Relaxed structures from a DFT study of a 3-layer stack of BN in Ab Ba Ab stacking; sites lettered from the bottom, anions in capitals

They can include metastable forms, forms that only their symmetry keeps from distorting, and reference structures, such as a clean host or a free molecule. Many lattices were held, and may come from another functional.

A free-standing sheet (3 B and 3 N atoms), relaxed in r2SCAN+rVV10:
6
Lattice="2.1632 -1.2489 0 2.1632 1.2489 0 0 0 21" pbc="T T F"
N 0 0 7.211
B 1.442 0 7.214
B 0 0 10.5
N 1.442 0 10.5
N 0 0 13.789
B 1.442 0 13.786

A free-standing sheet (3 B and 3 N atoms), relaxed in rev-vdW-DF2:
6
Lattice="2.1726 -1.2544 0 2.1726 1.2544 0 0 0 21" pbc="T T F"
N 0 0 7.214
B 1.448 0 7.216
B 0 0 10.5
N 1.448 0 10.5
N 0 0 13.786
B 1.448 0 13.784

A free-standing sheet (3 B and 3 N atoms), relaxed in optB86b-vdW:
6
Lattice="2.1739 -1.2551 0 2.1739 1.2551 0 0 0 21" pbc="T T F"
N 0 0 7.228
B 1.449 0 7.229
B 0 0 10.5
N 1.449 0 10.5
N 0 0 13.772
B 1.449 0 13.771

A free-standing sheet (3 B and 3 N atoms), relaxed in LDA:
6
Lattice="2.156 -1.2447 0 2.156 1.2447 0 0 0 21" pbc="T T F"
N 0 0 7.252
B 1.437 0 7.254
B 0 0 10.5
N 1.437 0 10.5
N 0 0 13.748
B 1.437 0 13.746
